Relaxed structures from a DFT study of interstitial As in HfZrO4 (P21)

They can include metastable forms and reference structures, such as a clean host or a free molecule. Learned potentials proposed many of the starting structures, and made any amorphous part.

A periodic cell (AsHf16O64Zr16, charge -3), relaxed in r2SCAN:
97
Lattice="-0.0046 0 10.5321 10.0993 0 5.2652 -0.0023 10.1551 5.266" pbc="T T T"
O 1.869 0.258 2.101
Zr 1.273 2.508 2.737
Zr 3.794 0.061 2.817
O 3.284 2.068 3.015
O 2.33 4.042 3.642
O 0.174 6.344 3.799
O 5.396 1.262 3.923
O 0.187 1.27 3.997
O 7.942 0.714 4.592
O 2.948 0.452 4.772
Hf 3.83 2.471 4.97
Hf 1.276 4.996 5.273
Hf 6.228 0.024 5.406
Hf 1.125 0.006 5.482
O 2.135 3.095 5.918
O 7.223 3.298 5.876
O 2.124 8.32 5.879
O 4.824 1.339 6.427
O 4.833 6.442 6.421
O 4.852 3.898 6.535
O 9.726 1.305 6.586
O 2.112 5.697 7.117
O 7.138 0.675 7.179
O 7.127 5.774 7.16
O 2.071 0.668 7.284
Zr 6.225 2.608 7.597
Zr 1.16 7.705 7.628
Zr 6.185 7.655 7.72
Zr 1.196 2.593 7.791
Zr 3.86 0.039 8.013
Zr 8.917 0.061 8.041
Zr 3.841 5.118 7.991
Zr 8.86 5.083 8.041
O 3.098 3.183 8.396
O 2.907 8.212 8.534
O 7.9 3.171 8.563
O 7.929 8.328 8.562
O 0.11 1.307 9.109
O 5.324 1.29 9.057
O 0.145 6.444 9.062
O 5.192 6.396 9.113
O 5.358 3.906 9.204
O 0.056 3.974 9.223
O 0.166 8.93 9.29
O 5.214 8.915 9.283
O 10.064 3.825 9.39
O 7.921 0.711 9.837
O 2.811 5.808 9.766
O 7.853 5.854 9.806
O 3.039 0.418 9.872
Hf 4.21 2.54 10.258
Hf 8.94 7.644 10.32
Hf 3.81 7.663 10.309
Hf 8.855 2.548 10.419
Hf 1.058 5.262 10.644
Hf 1.183 0.1 10.732
Hf 6.18 5.17 10.676
As 1.905 2.845 10.894
O 7.179 3.328 11.204
O 2.092 8.31 11.173
O 7.209 8.319 11.165
O 4.953 1.293 11.676
O 4.802 6.423 11.695
O 9.886 6.368 11.665
O 9.874 1.322 11.79
O 9.823 8.907 11.849
O 9.92 3.825 11.925
O 4.814 3.884 11.858
O 4.84 8.932 11.874
O 2.122 5.913 12.329
O 7.222 0.751 12.427
O 7.139 5.81 12.429
Zr 6.209 7.679 12.942
Zr 6.163 2.595 13.01
Zr 1.148 7.681 12.988
Zr 8.906 5.133 13.233
Zr 8.886 0.057 13.335
Zr 3.78 5.234 13.333
O 2.948 8.299 13.737
O 7.877 3.265 13.837
O 7.923 8.342 13.814
O 5.23 6.411 14.367
O 5.113 3.869 14.497
O 5.3 8.934 14.519
O 0.21 8.931 14.568
O 7.876 5.864 15.055
O 2.864 6.082 15.112
Hf 8.993 2.601 15.646
Hf 8.887 7.671 15.564
Hf 3.86 7.777 15.588
Hf 6.17 5.135 15.9
Hf 6.246 10.151 15.945
O 7.212 8.36 16.473
O 9.803 6.459 16.986
O 9.787 3.938 17.174
O 9.869 8.947 17.171
O 4.846 8.96 17.174

A periodic cell (AsHf16O64Zr16, charge -1), relaxed in r2SCAN:
97
Lattice="-0.0046 0 10.5321 10.0993 0 5.2652 -0.0023 10.1551 5.266" pbc="T T T"
As 1.583 0.258 1.843
Zr 1.102 2.676 2.489
O 2.723 3.5 3.546
O 0.183 6.31 3.838
O 5.26 1.268 3.893
O 0.217 1.363 4.074
O 0.107 3.851 4.095
O 2.875 0.677 4.613
O 7.899 0.725 4.571
O 2.875 5.851 4.552
Hf 3.835 2.543 5.076
Hf 1.2 5.086 5.417
Hf 1.131 0.043 5.46
O 2.127 8.018 5.818
O 7.218 3.267 5.95
O 2.18 3.232 6.035
O 4.821 1.279 6.45
O 4.837 6.31 6.451
O 4.854 3.786 6.686
O 9.382 1.613 6.818
O 7.073 0.573 7.237
O 2.12 5.695 7.215
O 7.175 5.766 7.18
O 2.112 0.669 7.26
Zr 6.241 2.535 7.746
Zr 1.186 7.639 7.691
Zr 6.196 7.588 7.714
Zr 1.167 2.559 7.777
Zr 3.968 0.071 7.995
Zr 8.96 0.071 8.068
Zr 3.837 5.035 8.093
Zr 8.877 5.098 8.082
Zr 3.959 10.071 8.134
O 2.991 8.134 8.567
O 7.847 8.307 8.585
O 2.885 3.198 8.66
O 7.88 3.298 8.658
O 5.295 1.272 9.096
O 5.231 6.311 9.122
O 0.161 6.362 9.093
O 0.224 1.183 9.228
O 0.18 3.796 9.322
O 0.182 8.903 9.301
O 5.256 8.86 9.342
O 5.199 3.787 9.392
O 3.025 0.755 9.811
O 7.929 0.757 9.832
O 2.851 5.782 9.842
O 7.864 5.818 9.845
Hf 8.876 7.586 10.348
Hf 8.927 2.569 10.41
Hf 3.861 7.568 10.357
Hf 3.827 2.527 10.494
Hf 1.13 5.116 10.665
Hf 6.197 5.051 10.704
Hf 6.23 10.15 10.716
O 2.14 3.416 11.227
O 2.168 8.343 11.197
O 7.198 8.311 11.198
O 7.24 3.303 11.273
O 5.067 1.273 11.633
O 4.851 6.322 11.72
O 9.892 6.345 11.711
O 9.857 1.302 11.848
O 9.866 8.917 11.783
O 9.916 3.819 11.937
O 4.815 8.855 11.913
O 4.828 3.778 11.995
O 7.205 0.65 12.448
O 2.156 5.86 12.42
O 7.197 5.788 12.456
O 2.907 1.552 12.594
Zr 1.104 7.589 12.86
Zr 6.227 2.518 12.996
Zr 6.235 7.625 12.967
Zr 8.867 0.011 13.316
Zr 3.826 5.08 13.346
Zr 8.899 5.074 13.309
O 7.927 8.322 13.841
O 7.93 3.229 13.866
O 2.704 8.527 13.96
O 5.225 6.347 14.373
O 0.025 8.728 14.353
O 5.21 8.882 14.528
O 5.209 3.797 14.597
O 7.886 5.793 15.088
Hf 1.469 9.731 15.257
Hf 3.937 7.555 15.615
Hf 8.887 7.64 15.567
Hf 8.913 2.518 15.653
Hf 6.249 10.139 15.895
Hf 6.221 5.039 15.961
O 7.193 8.304 16.453
O 9.86 6.41 16.963
O 9.846 8.924 17.097
O 9.906 3.958 17.183
O 4.818 8.868 17.15

A periodic cell (AsHf16O64Zr16, charge +1), relaxed in r2SCAN:
97
Lattice="-0.0046 0 10.5321 10.0993 0 5.2652 -0.0023 10.1551 5.266" pbc="T T T"
As 1.082 0.005 1.423
O 2.405 1.121 2.062
Zr 1.169 2.739 2.561
Zr 3.961 0.038 2.874
O 2.884 3.367 3.448
O 0.139 6.284 3.832
O 5.276 1.299 3.912
O 0.26 1.289 3.955
O 0.177 3.828 4.103
O 2.826 5.886 4.534
O 7.948 0.713 4.599
O 2.902 0.729 4.712
Hf 3.894 2.576 5.118
Hf 1.181 5.106 5.439
O 2.138 8.285 5.855
O 2.215 3.279 6.015
O 7.285 3.272 5.966
O 4.896 1.317 6.486
O 4.825 6.36 6.457
O 9.831 1.353 6.724
O 4.879 3.827 6.663
O 7.168 0.637 7.214
O 2.146 5.799 7.187
O 7.173 5.783 7.189
O 2.132 0.597 7.458
Zr 1.171 2.598 7.737
Zr 6.28 2.59 7.73
Zr 6.173 7.625 7.729
Zr 1.092 7.658 7.712
Zr 4.122 0.096 8.006
Zr 3.838 5.083 8.059
Zr 8.862 5.061 8.062
O 2.906 3.224 8.635
O 7.984 3.203 8.622
O 7.827 8.347 8.612
O 2.846 8.398 8.597
O 0.183 1.238 9.1
O 0.137 6.347 9.1
O 5.187 6.365 9.123
O 5.411 1.328 9.152
O 0.212 3.784 9.32
O 5.25 3.843 9.336
O 5.216 8.908 9.323
O 0.122 8.864 9.39
O 2.823 5.839 9.805
O 7.849 5.777 9.812
O 7.946 0.712 9.912
O 3.201 0.755 9.909
Hf 3.835 7.627 10.33
Hf 8.95 2.53 10.409
Hf 3.904 2.601 10.425
Hf 8.841 7.563 10.351
Hf 6.202 0.027 10.711
Hf 1.162 5.075 10.659
Hf 6.185 5.098 10.71
Hf 1.16 10.127 10.709
Hf 6.269 10.135 10.702
O 2.21 3.354 11.248
O 2.151 8.303 11.224
O 7.096 8.255 11.165
O 7.259 3.299 11.252
O 9.892 6.29 11.697
O 4.798 6.365 11.734
O 4.933 1.33 11.777
O 9.952 1.26 11.767
O 9.914 3.796 11.936
O 9.516 8.695 11.924
O 4.825 8.899 11.91
O 4.867 3.841 11.955
O 2.123 5.75 12.442
O 7.187 0.724 12.469
O 7.181 5.785 12.462
Zr 1.094 7.499 12.895
Zr 6.244 2.59 13.005
Zr 6.213 7.62 12.975
Zr 3.868 5.118 13.343
Zr 8.895 5.074 13.315
Zr 8.88 10.141 13.447
O 7.981 3.209 13.893
O 7.845 8.315 13.939
O 2.784 8.459 13.882
O 5.212 6.378 14.403
O 0.048 8.727 14.443
O 5.264 3.836 14.587
O 5.214 8.922 14.564
Hf 1.592 9.911 14.767
O 7.88 5.786 15.091
Hf 8.945 2.509 15.636
Hf 3.879 7.62 15.637
Hf 8.85 7.603 15.632
Hf 6.212 5.086 15.966
O 7.191 8.36 16.518
O 9.865 6.331 16.968
O 9.906 3.844 17.18
O 4.814 8.923 17.191
O 9.86 8.865 17.174
Zr 8.827 10.128 18.556

A periodic cell (AsHf16O64Zr16, charge +5), relaxed in r2SCAN:
97
Lattice="-0.0046 0 10.5321 10.0993 0 5.2652 -0.0023 10.1551 5.266" pbc="T T T"
O 2.237 0.662 1.909
Zr 1.193 2.492 2.511
Zr 3.857 0 2.881
O 2.95 3.245 3.271
O 5.276 1.247 3.856
O 0.118 6.369 3.977
O 0.192 3.773 4.127
O 2.749 0.931 4.522
Hf 3.995 2.552 5.042
Hf 6.264 0 5.42
Hf 1.104 5.17 5.452
O 2.38 3.521 5.817
O 0.004 1.133 5.907
O 7.165 3.428 6.066
O 2.363 8.195 6.335
O 4.943 1.242 6.45
O 4.795 6.317 6.564
O 4.807 3.779 6.732
O 7.476 1.051 6.934
Zr 1.243 2.35 6.942
O 2.296 0.572 7.037
O 7.223 5.88 7.204
O 2.068 5.765 7.255
Zr 6.186 2.571 7.756
Zr 1.122 7.56 7.915
Zr 6.229 7.598 7.853
Zr 3.773 5.078 8.057
Zr 8.902 5.09 8.117
O 9.908 1.324 8.577
O 0.254 1.488 8.609
O 2.488 3.116 8.578
O 7.792 3.415 8.672
O 7.859 8.445 8.752
O 2.635 8.578 9.021
O 5.116 1.27 9.14
O 5.147 6.315 9.154
O 5.123 3.817 9.337
O 0.132 6.273 9.255
O 0.041 8.83 9.41
O 5.208 8.848 9.432
O 0.167 3.739 9.614
O 7.701 0.757 9.671
O 2.615 1.05 9.848
As 1.335 2.368 9.773
O 2.767 5.85 9.837
O 7.803 5.979 9.859
Hf 8.82 2.454 10.192
Hf 3.917 7.519 10.431
Hf 8.875 7.661 10.444
Hf 4.106 2.529 10.489
Hf 1.427 9.756 10.597
Hf 6.244 5.053 10.706
Hf 1.101 5.215 10.841
O 0.353 1.503 11.05
O 2.218 3.276 11.099
O 7.231 3.282 11.23
O 2.335 8.177 11.537
O 7.403 8.588 11.511
O 4.919 1.23 11.764
O 4.872 6.301 11.788
O 9.841 6.407 11.842
O 9.888 3.779 11.914
O 4.876 3.787 11.961
O 4.909 8.859 12.014
O 10.047 8.965 12.012
O 7.358 0.832 12.356
O 2.133 5.736 12.534
O 7.214 5.767 12.479
Zr 6.296 2.559 13.01
Zr 6.2 7.541 13.075
Zr 1.19 7.607 13.197
Zr 8.683 9.955 13.286
Zr 3.908 10.121 13.315
Zr 8.891 5.042 13.358
Zr 3.85 5.056 13.384
O 7.935 3.276 13.979
O 7.812 8.255 14.054
O 2.655 8.697 14.343
O 5.189 6.348 14.481
O 5.284 3.833 14.614
O 5.206 8.872 14.647
O 0.111 8.938 14.698
O 7.927 0.765 15.009
O 2.744 5.996 15.05
O 7.863 5.808 15.135
Hf 3.931 7.572 15.715
Hf 8.851 7.562 15.75
Hf 8.634 2.5 15.753
Hf 6.191 5.131 16.035
Hf 1.448 9.732 16.036
Hf 6.238 10.091 16.032
O 7.303 8.444 16.669
O 9.872 6.384 17.144
O 9.924 3.801 17.337
O 4.881 8.864 17.309
O 10.043 8.857 17.313
Zr 8.907 10.101 18.541

A periodic cell (AsHf16O64Zr16, charge -2, atomic moments summing to 0.7 μB), relaxed in r2SCAN:
97
Lattice="-0.0046 0 10.5321 10.0993 0 5.2652 -0.0023 10.1551 5.266" pbc="T T T"
O 1.85 0.279 2.103
Zr 3.783 0.063 2.802
Zr 1.198 2.502 2.763
O 3.257 2.085 2.962
O 2.305 4.044 3.627
O 0.171 6.34 3.801
O 5.382 1.258 3.902
O 0.167 1.257 4.01
O 7.95 0.744 4.587
O 2.931 0.473 4.745
Hf 3.824 2.469 4.94
Hf 1.267 5.01 5.265
Hf 6.222 0.019 5.395
O 2.137 3.102 5.903
O 7.205 3.305 5.862
O 2.133 8.335 5.886
O 4.824 1.335 6.405
O 4.822 6.435 6.435
O 4.822 3.887 6.537
O 9.754 1.326 6.579
O 2.111 5.696 7.111
O 7.154 0.679 7.154
O 7.12 5.764 7.163
O 2.069 0.659 7.26
Zr 6.226 2.603 7.575
Zr 1.155 7.696 7.631
Zr 1.185 2.584 7.718
Zr 6.185 7.655 7.732
Zr 3.851 0.037 8.006
Zr 8.909 0.049 8.03
Zr 3.832 5.121 7.995
Zr 8.85 5.081 8.041
O 3.036 3.162 8.462
O 2.897 8.227 8.536
O 7.905 3.157 8.551
O 7.926 8.351 8.569
O 5.348 1.265 9.021
O 0.134 6.428 9.067
O 5.184 6.392 9.116
O 0.193 1.338 9.172
O 5.37 3.904 9.178
O 0.178 3.905 9.285
O 0.16 8.915 9.286
O 5.207 8.913 9.282
O 10.051 3.814 9.398
O 7.92 0.698 9.833
O 2.805 5.832 9.758
O 7.846 5.855 9.797
O 3.021 0.492 9.861
Hf 4.279 2.517 10.212
Hf 8.931 7.636 10.324
Hf 3.809 7.664 10.308
Hf 8.833 2.534 10.419
Hf 1.193 0.086 10.739
Hf 6.178 5.172 10.68
Hf 1.059 5.318 10.664
Hf 1.121 10.143 10.743
As 2.036 2.951 10.995
O 7.162 3.316 11.195
O 2.087 8.307 11.174
O 7.207 8.323 11.167
O 4.977 1.289 11.663
O 4.811 6.421 11.7
O 9.887 6.365 11.668
O 9.871 1.321 11.801
O 4.813 3.876 11.847
O 9.909 3.827 11.93
O 4.838 8.934 11.872
O 9.821 8.904 11.851
O 2.129 5.936 12.335
O 7.243 0.744 12.43
O 7.167 5.803 12.426
Zr 6.202 7.677 12.942
Zr 6.171 2.586 13.001
Zr 1.144 7.692 13.002
Zr 8.909 5.119 13.256
Zr 3.778 5.226 13.333
Zr 8.912 0.069 13.359
O 7.919 3.261 13.832
O 2.935 8.323 13.755
O 7.913 8.341 13.82
O 5.231 6.404 14.37
O 5.119 3.861 14.489
O 5.286 8.93 14.523
O 0.203 8.935 14.578
O 7.881 5.839 15.064
O 2.862 6.081 15.107
Hf 8.957 2.601 15.649
Hf 8.875 7.668 15.567
Hf 3.865 7.766 15.594
Hf 6.154 5.141 15.907
Hf 6.259 10.125 15.951
O 7.202 8.336 16.475
O 9.791 6.467 17.002
O 9.802 3.93 17.169
O 4.846 8.955 17.179
O 9.863 8.95 17.178

A periodic cell (AsHf16O64Zr16, atomic moments summing to 0.7 μB), relaxed in r2SCAN:
97
Lattice="-0.0046 0 10.5321 10.0993 0 5.2652 -0.0023 10.1551 5.266" pbc="T T T"
O 2.015 0.397 2.108
Zr 1.147 2.523 2.506
O 2.898 3.223 3.278
O 5.233 1.263 3.849
O 0.193 1.333 3.895
O 0.177 6.421 3.919
O 0.215 3.879 4.063
O 2.869 0.749 4.581
O 2.879 5.81 4.602
Hf 3.874 2.54 5.114
Hf 6.258 0.025 5.405
Hf 1.169 0.061 5.435
Hf 1.173 5.146 5.448
O 2.19 3.311 5.938
O 2.172 8.318 5.915
O 7.287 3.314 5.965
O 4.879 1.272 6.42
O 9.846 1.335 6.516
O 4.834 6.355 6.485
O 4.874 3.813 6.705
O 7.228 0.719 7.144
O 2.144 0.745 7.191
O 2.148 5.79 7.232
O 7.144 5.752 7.255
Zr 1.161 2.611 7.712
Zr 6.287 2.565 7.698
Zr 1.208 7.736 7.7
Zr 6.212 7.606 7.777
Zr 8.923 0.062 8.046
Zr 3.86 5.056 8.054
Zr 8.893 5.142 8.132
Zr 3.865 10.14 8.076
O 2.934 3.146 8.526
O 8.016 3.231 8.581
O 2.944 8.278 8.612
O 7.948 8.359 8.609
O 5.314 1.139 8.992
O 0.102 6.52 9.104
O 0.219 1.361 9.163
O 5.169 6.301 9.162
O 5.358 3.708 9.318
O 0.213 3.941 9.331
O 5.253 8.881 9.325
O 0.197 8.976 9.307
O 2.964 0.424 9.745
O 7.931 0.733 9.841
O 2.709 5.909 9.845
O 7.887 5.832 9.86
Hf 3.982 2.179 10.13
Hf 8.952 2.589 10.367
Hf 3.862 7.632 10.378
Hf 8.937 7.673 10.375
Hf 1.211 0.097 10.747
Hf 6.209 5.014 10.741
Hf 0.801 5.397 10.704
As 2.825 4.147 11.028
O 2.169 2.311 11.179
O 7.313 3.267 11.235
O 2.202 8.448 11.238
O 7.257 8.395 11.223
O 4.899 1.271 11.698
O 4.805 6.34 11.739
O 9.91 1.351 11.758
O 9.92 6.423 11.752
O 9.919 3.888 11.922
O 4.895 8.862 11.876
O 9.897 8.95 11.897
O 5.206 3.933 12.231
O 7.237 0.673 12.437
O 7.243 5.871 12.434
O 2.025 5.984 12.511
Zr 6.229 7.626 12.985
Zr 1.149 7.727 13.041
Zr 6.316 2.516 13.08
Zr 3.848 10.056 13.198
Zr 8.943 0.061 13.35
Zr 8.909 5.169 13.299
Zr 3.858 5.108 13.387
O 2.956 8.226 13.813
O 7.986 3.321 13.884
O 7.91 8.392 13.872
O 5.28 6.344 14.418
O 5.268 8.851 14.577
O 0.201 8.987 14.614
O 5.211 3.81 14.722
O 7.89 0.845 15.057
O 7.936 5.848 15.136
Hf 8.972 2.619 15.63
Hf 3.887 7.639 15.627
Hf 8.863 7.766 15.602
Hf 6.225 5.106 15.985
Hf 6.263 10.112 15.961
O 7.19 8.327 16.518
O 9.684 6.535 17.124
O 9.966 3.907 17.175
O 4.854 8.886 17.202
O 9.892 8.995 17.162

A periodic cell (AsHf16O64Zr16, charge +4, atomic moments summing to 0.8 μB), relaxed in r2SCAN:
97
Lattice="-0.0046 0 10.5321 10.0993 0 5.2652 -0.0023 10.1551 5.266" pbc="T T T"
Zr 1.127 2.56 2.468
Zr 3.866 0.032 2.638
O 2.825 3.122 3.406
O 0.172 1.264 3.797
O 5.112 1.285 3.798
O 0.187 6.346 3.87
O 0.202 3.809 4.066
O 2.719 0.585 4.301
O 4.91 3.778 4.74
O 2.746 5.972 4.664
Hf 3.612 2.203 5.2
Hf 1.107 5.115 5.486
O 7.335 3.241 6.031
O 2.244 3.43 6.015
O 2.23 8.455 5.986
O 4.97 1.255 6.41
O 9.925 1.265 6.439
O 4.818 6.332 6.465
O 2.374 0.936 6.829
O 7.309 0.618 7.025
O 7.266 5.903 7.216
O 5.262 3.902 7.305
O 2.111 5.786 7.27
Zr 1.176 2.559 7.678
Zr 1.185 7.613 7.692
Zr 6.196 7.631 7.702
Zr 6.449 2.343 7.764
Zr 3.852 5.046 8.069
Zr 8.913 5.128 8.1
O 2.893 8.314 8.546
O 2.849 3.16 8.618
O 7.918 8.361 8.601
O 7.862 3.41 8.733
O 0.167 1.247 9.069
O 5.111 1.341 9.078
O 0.171 6.366 9.146
O 5.132 6.39 9.063
O 5.261 8.956 9.196
O 0.163 3.794 9.314
O 0.159 8.869 9.275
O 2.697 0.533 9.522
O 7.793 0.884 9.615
O 7.921 5.852 9.846
O 2.771 5.809 9.981
O 4.666 4.033 10.099
Hf 3.932 7.768 10.243
Hf 3.579 2.102 10.328
Hf 8.971 2.535 10.342
Hf 8.904 7.626 10.333
Hf 6.247 0.021 10.615
Hf 6.262 10.144 10.596
Hf 0.853 5.126 10.671
Hf 1.126 10.064 10.65
Hf 6.438 4.973 10.833
O 2.282 3.514 11.182
O 2.23 8.373 11.225
O 7.23 8.354 11.19
O 7.298 3.223 11.265
As 3.577 4.906 11.308
O 4.806 6.33 11.587
O 9.938 1.235 11.673
O 4.939 1.333 11.661
O 9.878 6.374 11.748
O 4.875 8.867 11.804
O 9.886 3.807 11.93
O 9.915 8.887 11.867
O 2.37 1.041 12.024
O 7.288 0.669 12.305
O 7.246 5.881 12.447
O 2.162 5.683 12.467
O 5.28 4.015 12.577
Zr 1.226 7.603 13.013
Zr 6.225 7.629 12.986
Zr 6.378 2.367 13.084
Zr 3.891 10.119 13.167
Zr 8.898 5.115 13.348
Zr 8.945 10.108 13.283
O 2.954 8.273 13.796
O 7.888 3.364 13.934
Zr 3.908 4.891 13.925
O 7.915 8.321 13.856
O 5.302 6.336 14.478
O 0.197 8.86 14.528
O 5.268 8.937 14.484
O 7.79 0.878 14.891
O 7.94 5.782 15.156
Hf 8.91 2.513 15.58
Hf 8.859 7.614 15.623
Hf 3.91 7.673 15.618
Hf 1.082 10.099 15.906
Hf 6.279 5.025 16.161
O 7.233 8.405 16.451
O 9.862 6.391 17.05
O 4.861 8.919 17.094
O 9.91 3.817 17.19
O 9.95 8.865 17.164
Zr 8.94 10.107 18.527

A periodic cell (AsHf16O64Zr16, charge +5), relaxed in r2SCAN:
97
Lattice="-0.0046 0 10.5321 10.0993 0 5.2652 -0.0023 10.1551 5.266" pbc="T T T"
O 2.398 1.051 1.889
Zr 0.908 2.539 2.587
O 2.826 3.27 3.198
O 0.095 1.232 3.884
O 0.148 6.309 3.9
O 0.152 3.798 4.08
O 2.76 0.683 4.502
O 2.848 5.815 4.629
Hf 3.843 2.49 5.089
Hf 1.17 5.058 5.469
O 5.145 1.274 5.93
O 2.133 3.276 5.86
O 7.358 3.412 5.989
O 2.393 8.676 6.325
O 9.985 1.266 6.476
O 4.867 6.383 6.555
O 4.847 3.78 6.699
O 7.355 0.714 7.063
O 2.212 0.886 7.087
O 2.186 5.89 7.153
O 7.238 5.895 7.204
Zr 6.305 2.485 7.556
Zr 1.054 2.559 7.658
Zr 1.1 7.564 7.777
Zr 6.266 7.648 7.801
Zr 8.866 5.067 8.06
Zr 3.901 5.171 8.063
Zr 3.597 9.739 8.093
O 2.709 3.458 8.433
O 5.007 1.175 8.538
O 7.948 3.24 8.586
O 7.821 8.497 8.824
O 2.76 8.134 8.869
O 0.092 1.246 9.106
O 0.219 6.327 9.214
O 5.273 6.398 9.223
O 5.252 3.778 9.293
O 0.252 3.789 9.376
O 0.202 8.864 9.395
O 5.135 8.974 9.366
O 2.706 0.621 9.62
Hf 3.81 2.345 9.61
O 7.758 0.817 9.751
O 7.872 5.805 9.843
O 2.916 5.778 9.897
Hf 8.84 2.546 10.364
Hf 8.953 7.557 10.401
Hf 3.924 7.557 10.497
Hf 6.223 5.043 10.71
Hf 1.221 5.095 10.685
Hf 6.426 9.962 10.685
Hf 1.16 10.154 10.751
O 4.77 1.461 11.242
O 2.556 3.134 11.182
O 7.209 3.283 11.292
O 7.359 8.274 11.383
O 2.398 8.553 11.527
O 9.826 1.247 11.714
O 4.869 6.276 11.837
O 9.9 6.348 11.798
O 9.853 3.826 11.926
O 9.953 8.881 11.944
O 5.004 8.803 11.977
O 4.856 3.75 12.201
O 7.14 0.738 12.415
As 3.685 2.38 12.386
O 7.201 5.737 12.487
O 2.19 5.787 12.454
Zr 1.128 7.531 13.048
Zr 6.483 2.543 13.101
Zr 6.299 7.559 13.104
Zr 3.639 9.816 13.145
Zr 8.927 5.136 13.385
Zr 8.886 10.09 13.364
Zr 3.894 5.244 13.458
O 4.651 1.533 13.683
O 8.034 3.359 13.943
O 7.932 8.357 13.989
O 2.804 8.171 14.065
O 5.247 6.389 14.528
O 0.184 8.863 14.637
O 5.219 3.802 14.692
O 5.167 8.889 14.662
O 7.691 0.989 14.91
O 7.872 5.888 15.105
Hf 8.965 2.565 15.638
Hf 8.934 7.602 15.708
Hf 3.888 7.647 15.756
Hf 1.125 10.14 15.925
Hf 6.209 5.088 16.008
Hf 6.241 10.094 15.952
O 7.317 8.446 16.606
O 9.938 6.323 17.023
O 10.004 3.814 17.187
O 4.937 8.93 17.268
O 9.946 8.851 17.265
Zr 8.874 10.151 18.572

A periodic cell (AsHf16O64Zr16, charge +3), relaxed in r2SCAN:
97
Lattice="-0.0046 0 10.5321 10.0993 0 5.2652 -0.0023 10.1551 5.266" pbc="T T T"
O 2.191 0.777 1.875
Zr 1.207 2.581 2.447
Zr 3.885 0.06 2.74
O 2.919 3.191 3.4
O 0.252 6.36 3.846
O 0.234 1.291 3.855
O 5.241 1.275 3.857
O 0.232 3.835 4.046
O 7.91 0.744 4.529
O 2.899 0.668 4.569
O 2.843 5.854 4.608
Hf 3.864 2.453 5.167
Hf 1.18 0.015 5.418
Hf 6.268 0.004 5.429
Hf 1.149 5.089 5.462
O 2.226 3.317 5.986
O 7.272 3.257 5.992
O 2.21 8.393 5.964
O 4.895 1.23 6.471
O 9.91 1.298 6.478
O 4.871 6.343 6.457
O 4.906 3.779 6.714
O 7.247 0.685 7.171
O 2.188 0.751 7.152
O 2.17 5.814 7.201
O 7.212 5.783 7.239
Zr 1.186 2.545 7.717
Zr 1.189 7.643 7.714
Zr 6.239 7.63 7.738
Zr 6.292 2.517 7.752
Zr 3.901 5.05 7.945
Zr 8.959 0.038 8.054
Zr 8.937 5.102 8.094
O 2.897 3.286 8.588
O 7.984 3.277 8.627
O 7.976 8.316 8.591
O 2.891 8.399 8.582
O 5.221 1.221 9.084
O 0.191 1.276 9.126
O 5.112 6.346 9.132
O 0.102 6.363 9.085
O 5.356 3.728 9.32
O 0.113 3.798 9.266
O 0.204 8.895 9.314
O 5.304 8.929 9.273
O 2.852 0.699 9.763
O 7.916 0.766 9.805
O 7.944 5.846 9.838
O 2.575 6.041 9.832
Hf 3.88 2.411 10.246
Hf 8.978 2.539 10.343
Hf 8.955 7.66 10.348
Hf 3.887 7.833 10.282
Hf 0.804 5.081 10.612
Hf 1.17 0.031 10.701
Hf 6.371 4.991 10.662
As 3.499 4.995 10.977
O 2.112 3.213 11.119
O 7.267 8.348 11.223
O 7.317 3.297 11.252
O 2.219 8.398 11.277
O 4.665 6.3 11.649
O 4.884 1.297 11.688
O 9.922 1.286 11.727
O 9.893 6.368 11.719
O 9.928 3.825 11.917
O 4.895 8.853 11.885
O 9.927 8.91 11.903
O 4.972 3.865 12.132
O 2.317 5.466 12.302
O 7.219 0.699 12.428
O 7.139 5.823 12.437
Zr 6.262 2.495 13.038
Zr 1.162 7.713 13.025
Zr 6.28 7.661 13.011
Zr 8.927 0.019 13.299
Zr 8.854 5.088 13.268
Zr 3.868 10.114 13.273
Zr 3.967 5.009 13.701
O 7.901 3.277 13.889
O 2.923 8.26 13.854
O 7.937 8.348 13.88
O 5.322 6.355 14.455
O 0.233 8.909 14.556
O 5.254 8.885 14.571
O 5.241 3.779 14.753
O 7.962 5.792 15.135
Hf 8.893 2.498 15.614
Hf 8.911 7.666 15.616
Hf 3.901 7.669 15.657
Hf 6.246 10.153 15.94
Hf 6.303 5.074 16.028
O 7.24 8.349 16.495
O 9.918 6.409 17.043
O 9.864 3.843 17.167
O 4.871 8.899 17.18
O 9.923 8.916 17.174
